Relaxed surfaces of Cr2V2C3 (R-3m)

Miller indices refer to the conventional cell with roughly a = 2.9 Å, c = 27.0 Å. A slab's termination, or an adsorbate's site, needn't be the most stable one. Unless it was free, the lattice is the bulk crystal's, which may come from another functional.

A (10-17) slab (18 C, 12 Cr and 12 V atoms, net moment 1.2 μB), relaxed in r2SCAN:
42
Lattice="2.8858 0 0 -1.4429 10.8748 0 0 0 25.754" pbc="T T F"
C 0 9.345 7.313
Cr 1.443 8.024 7.432
C 1.443 1.37 7.483
C 1.443 4.295 7.584
V 1.443 10.809 7.583
V 0 2.78 7.731
Cr 0 5.56 7.849
Cr 0 9.277 9.415
C 1.443 10.62 9.536
V 1.443 1.238 9.656
C 0 2.697 9.664
V 1.443 4.185 9.779
C 0 5.672 9.785
Cr 1.443 6.998 9.979
Cr 1.443 10.615 11.525
C 1.443 1.063 11.694
V 0 2.585 11.732
C 1.443 4.061 11.817
V 0 5.541 11.873
C 1.443 7.039 11.934
Cr 0 8.357 12.087
Cr 1.443 1.101 13.667
C 0 2.42 13.82
V 1.443 3.918 13.881
C 0 5.398 13.937
V 1.443 6.873 14.022
C 0 8.395 14.06
Cr 1.443 9.718 14.229
Cr 0 2.461 15.775
C 1.443 3.786 15.969
V 0 5.274 15.975
C 1.443 6.761 16.09
V 0 8.22 16.098
C 1.443 9.713 16.218
Cr 1.443 0.181 16.339
Cr 1.443 3.898 17.905
V 1.443 6.679 18.023
C 0 5.163 18.17
V 1.443 9.524 18.171
Cr 0 1.435 18.322
C 0 8.089 18.271
C 1.443 0.114 18.441

A (1 0 -1 10) slab (36 C, 24 Cr and 24 V atoms), relaxed in r2SCAN:
84
Lattice="5.8074 0 0 0.1016 12.4234 0 0 0 24.8065" pbc="T T F"
C 0.03 2.822 7.275
C 2.934 2.822 7.275
Cr 1.487 4.061 7.334
Cr 4.391 4.061 7.334
V 1.483 1.373 7.7
V 4.387 1.373 7.7
C 0.136 12.377 7.708
C 3.04 12.377 7.708
C 0.149 9.519 8.133
C 3.053 9.519 8.133
V 1.569 10.99 8.084
V 4.472 10.99 8.084
Cr 1.614 8.264 8.485
Cr 4.517 8.264 8.485
C 1.471 4.624 9.153
C 4.375 4.624 9.153
Cr 2.918 5.968 9.164
Cr 5.822 5.968 9.164
V 2.929 3.162 9.457
V 5.832 3.162 9.457
C 1.481 1.665 9.604
C 4.384 1.665 9.604
V 0.036 0.218 9.869
V 2.94 0.218 9.869
C 1.58 11.183 10.032
C 4.484 11.183 10.032
Cr 0.12 9.865 10.177
Cr 3.023 9.865 10.177
Cr 1.474 7.638 10.966
Cr 4.378 7.638 10.966
C 2.933 6.299 11.064
C 5.837 6.299 11.064
V 1.504 4.826 11.271
V 4.408 4.826 11.271
C 0.038 3.374 11.478
C 2.942 3.374 11.478
V 1.49 1.918 11.654
V 4.394 1.918 11.654
C 0.037 0.435 11.899
C 2.94 0.435 11.899
Cr 1.582 11.552 11.979
Cr 4.486 11.552 11.979
Cr 2.964 9.309 12.827
Cr 5.868 9.309 12.827
C 1.505 8.003 12.908
C 4.408 8.003 12.908
V 2.955 6.519 13.152
V 5.858 6.519 13.152
C 1.503 5.064 13.328
C 4.407 5.064 13.328
V 0.037 3.611 13.536
V 2.941 3.611 13.536
C 1.512 2.139 13.742
C 4.415 2.139 13.742
Cr 0.067 0.799 13.841
Cr 2.971 0.799 13.841
Cr 1.523 10.996 14.629
Cr 4.427 10.996 14.629
C 2.967 9.678 14.775
C 5.87 9.678 14.775
V 1.505 8.22 14.938
V 4.409 8.22 14.938
C 0.061 6.773 15.202
C 2.964 6.773 15.202
V 1.516 5.276 15.35
V 4.42 5.276 15.35
Cr 1.527 2.469 15.642
Cr 4.431 2.469 15.642
C 0.07 3.814 15.654
C 2.974 3.814 15.654
Cr 2.831 0.174 16.322
Cr 5.735 0.174 16.322
V 2.978 9.871 16.723
V 5.882 9.871 16.723
C 1.494 11.342 16.673
C 4.398 11.342 16.673
V 0.058 7.065 17.106
V 2.962 7.065 17.106
C 1.507 8.484 17.099
C 4.41 8.484 17.099
Cr 0.054 4.376 17.473
Cr 2.958 4.376 17.473
C 1.511 5.615 17.531
C 4.415 5.615 17.531

A (10-14) slab (30 C, 20 Cr and 20 V atoms), relaxed in r2SCAN:
70
Lattice="5.8074 0 0 2.9695 9.7758 0 0 0 26.261" pbc="T T F"
Cr 3.026 3.043 7.655
Cr 5.93 3.043 7.655
C 1.563 4.321 7.69
C 4.467 4.321 7.69
V 2.947 5.726 8.203
V 5.851 5.726 8.203
C 4.4 7.142 8.367
C 7.304 7.142 8.367
V 2.942 8.49 8.898
V 5.845 8.49 8.898
C 1.394 0.209 9.018
C 4.298 0.209 9.018
Cr 2.815 1.388 9.523
Cr 5.719 1.388 9.523
Cr 1.47 3.879 9.765
Cr 4.374 3.879 9.765
C 2.939 5.167 10.088
C 5.842 5.167 10.088
V 4.404 6.579 10.464
V 7.308 6.579 10.464
C 2.938 8.019 10.764
C 5.842 8.019 10.764
V 4.377 9.455 11.169
V 7.28 9.455 11.169
C 2.866 1.111 11.441
C 5.769 1.111 11.441
Cr 1.422 2.365 11.876
Cr 4.325 2.365 11.876
Cr 2.94 4.792 12.048
Cr 5.844 4.792 12.048
C 4.403 6.034 12.446
C 7.307 6.034 12.446
V 2.951 7.501 12.755
V 5.855 7.501 12.755
C 4.403 8.914 13.131
C 7.307 8.914 13.131
V 2.886 0.552 13.506
V 5.79 0.552 13.506
C 1.434 2.018 13.815
C 4.338 2.018 13.815
Cr 2.898 3.261 14.213
Cr 5.801 3.261 14.213
Cr 4.416 5.688 14.385
Cr 7.319 5.688 14.385
C 2.972 6.942 14.82
C 5.875 6.942 14.82
V 4.43 8.374 15.092
V 7.334 8.374 15.092
C 2.899 0.034 15.497
C 5.803 0.034 15.497
V 1.433 1.474 15.797
V 4.337 1.474 15.797
C 2.899 2.886 16.173
C 5.802 2.886 16.173
Cr 1.463 4.174 16.496
Cr 4.367 4.174 16.496
Cr 3.022 6.665 16.738
Cr 5.926 6.665 16.738
C 4.443 7.844 17.243
C 7.347 7.844 17.243
V 2.961 9.338 17.363
V 5.865 9.338 17.363
C 1.437 0.911 17.894
C 4.341 0.911 17.894
V 2.89 2.327 18.058
V 5.794 2.327 18.058
C 1.371 3.732 18.571
C 4.275 3.732 18.571
Cr 2.811 5.01 18.606
Cr 5.715 5.01 18.606
